Relaxed structures: Fm-3m Ag(111) on Fm-3m Au(111)

7 cells of Ag(111) on 7 of Au(111), with [1-32] along [2-31]; the film is strained by +0.7% and +0.7% in the plane and −0.4% along its normal. The learned potential PET-MAD placed the film on the substrate, for up to three pairs of terminations. DFT then relaxed up to 6 Å on each side of the interface, with the rest of the substrate held and the rest of the film rigid, and the same atoms of each slab alone.

The interface (Ag35Au35), relaxed in r2SCAN+rVV10:
70
Lattice="-1.4537 7.5535 0 -5.8147 -5.0357 0 0 0 34.56" pbc="T T F"
Au -5.813 -3.36 6.559
Au -4.359 -0.842 6.559
Au -1.452 -0.842 6.559
Au -5.813 1.676 6.559
Au -2.906 1.676 6.559
Au -4.359 4.194 6.559
Au -1.452 4.194 6.559
Au -4.361 -2.522 8.987
Au -5.814 -0.004 8.987
Au -2.907 -0.004 8.987
Au -4.361 2.514 8.987
Au -1.454 2.514 8.987
Au -2.907 5.032 8.987
Au -1.453 7.55 8.987
Au -5.815 -1.679 11.358
Au -2.907 -1.679 11.358
Au -4.361 0.839 11.358
Au -1.454 0.839 11.358
Au -5.815 3.357 11.358
Au -2.907 3.357 11.358
Au -1.454 5.875 11.358
Au -5.799 -3.362 13.711
Au -4.377 -0.841 13.739
Au -1.461 -0.838 13.714
Au -5.803 1.678 13.743
Au -2.909 1.696 13.705
Au -4.358 4.208 13.737
Au -1.448 4.221 13.733
Au -2.942 0.055 16.075
Au -1.382 2.523 16.055
Au -4.32 2.567 16.138
Au -1.49 7.503 16.095
Au -4.344 -2.557 16.163
Au -5.788 0.014 16.198
Au -2.912 5.052 16.154
Ag -5.463 -4.273 18.648
Ag -5.097 -1.446 18.594
Ag -4.64 1.364 18.592
Ag -4.246 4.285 18.555
Ag -1.525 5.405 18.573
Ag -2.31 -0.408 18.66
Ag -2.005 2.488 18.677
Ag -4.428 -3.004 20.944
Ag -4.024 -0.145 20.945
Ag -6.309 1.654 20.935
Ag -3.632 2.735 20.948
Ag -0.908 3.821 20.943
Ag -3.184 5.592 20.94
Ag -1.321 0.936 20.974
Ag -6.099 -2.784 23.284
Ag -3.399 -1.705 23.284
Ag -5.683 0.093 23.284
Ag -2.984 1.172 23.284
Ag -5.268 2.971 23.284
Ag -2.568 4.05 23.284
Ag -2.153 6.927 23.284
Ag -5.472 -4.344 25.622
Ag -5.056 -1.466 25.622
Ag -2.357 -0.387 25.622
Ag -4.641 1.411 25.622
Ag -1.941 2.491 25.622
Ag -4.226 4.289 25.622
Ag -1.526 5.368 25.622
Ag -4.436 -3.023 27.968
Ag -4.02 -0.146 27.968
Ag -1.321 0.933 27.968
Ag -6.305 1.653 27.968
Ag -3.605 2.732 27.968
Ag -0.905 3.811 27.968
Ag -3.19 5.609 27.968

The strained slab of Fm-3m Ag(111) alone (Ag35), relaxed in r2SCAN+rVV10:
35
Lattice="-1.4537 7.5535 0 -5.8147 -5.0357 0 0 0 22.4" pbc="T T F"
Ag -5.476 -4.339 6.519
Ag -5.062 -1.458 6.523
Ag -2.361 -0.382 6.518
Ag -4.644 1.416 6.52
Ag -1.944 2.497 6.517
Ag -4.231 4.294 6.519
Ag -1.532 5.372 6.525
Ag -4.438 -3.023 8.867
Ag -4.022 -0.142 8.868
Ag -1.322 0.935 8.867
Ag -6.307 1.655 8.865
Ag -3.607 2.734 8.867
Ag -0.91 3.811 8.868
Ag -3.194 5.61 8.867
Ag -6.102 -2.781 11.198
Ag -3.402 -1.702 11.198
Ag -5.686 0.096 11.198
Ag -2.987 1.176 11.198
Ag -5.271 2.974 11.198
Ag -2.571 4.053 11.198
Ag -2.156 6.931 11.198
Ag -5.475 -4.34 13.537
Ag -5.06 -1.463 13.537
Ag -2.36 -0.384 13.537
Ag -4.644 1.415 13.537
Ag -1.945 2.494 13.537
Ag -4.229 4.292 13.537
Ag -1.529 5.371 13.537
Ag -4.439 -3.02 15.883
Ag -4.024 -0.143 15.883
Ag -1.324 0.936 15.883
Ag -6.308 1.656 15.883
Ag -3.608 2.735 15.883
Ag -0.909 3.814 15.883
Ag -3.193 5.612 15.883
